Fr2KTl3Cl6 (Amm2)

This crystal was built from FrTl2Cl3 (I4/mmm; itself a constructed crystal) by replacing 25% of the Tl by In in an ordered pattern, then replacing In by K.

Method
The geometry is from r2SCAN (our DFT code, 500 eV cutoff) under symmetry constraints. Single-point runs followed with the hybrid HSE06 (VASP). Values from PBEsol (our DFT code) follow a separate relaxation.

Computing times, on virtual CPUs of a shared AMD EPYC server
Method | k-points | One run
r2SCAN (our DFT code) | 4×4×4 | 2.1 min on 1 CPU
PBEsol (our DFT code) | 4×4×4 | 93 s on 1 CPU
r2SCAN+rVV10 (our DFT code) | 4×4×4 | 42 s on 2 CPUs
HLE17 (VASP) | 4×4×4 | not given
HSE06 (VASP) | 2×2×2 | not given
HISS+SOC (our DFT code) | 2×2×2 | 2.6 min on 4 CPUs
One run is the wall time to compute the 12-atom cell from scratch, at fixed geometry with those k-points, plus any analysis of its bands, orbitals and charges, which differs between methods.

An atom moved by 1.0 Å as the cell relaxed, so its bonds may not be those that it was built with. Spin-orbit coupling is left out of the properties listed below, though the crystal holds Tl. A review of the runs doubts the band gap and harmonic-mean electron mass from r2SCAN+rVV10 (our DFT code), as this method may have relaxed the cell to another structure than the given one.

Properties
Band gap (eV): r2SCAN gives 3.51, HSE06 gives 4.05, PBEsol gives 2.95
Formation energy (eV/atom): r2SCAN gives −1.651, PBEsol gives −1.433
Volume per atom (Å³): r2SCAN gives 37.79, PBEsol gives 36.15
Harmonic-mean electron mass (m_e): r2SCAN gives 0.547, PBEsol gives 0.507

In r2SCAN the gap is direct; the valence edge is mainly Cl p and Tl s; the conduction edge is mainly Tl p.

Stability
At 0 K, r2SCAN finds it unstable, with imaginary vibration at the zone centre (down to 36i cm⁻¹).

Structure
data_Fr2KTl3Cl6
_symmetry_space_group_name_H-M 'Amm2'
_symmetry_Int_Tables_number 38
_cell_length_a 6.696
_cell_length_b 6.696
_cell_length_c 20.229
_cell_angle_alpha 90
_cell_angle_beta 90
_cell_angle_gamma 90
loop_
_atom_site_label
_atom_site_fract_x
_atom_site_fract_y
_atom_site_fract_z
Cl1 0 0 0.5208
Cl2 0.5 0 0.0084
Cl3 0 0 0.8211
Cl4 0.5 0 0.32
Cl5 0.5 0 0.677
Cl6 0 0 0.1785
K1 0 0 0.6707
Tl1 0.5 0 0.1662
Tl2 0.5 0 0.8241
Tl3 0 0 0.3238
Fr1 0 0 0.995
Fr2 0.5 0 0.4943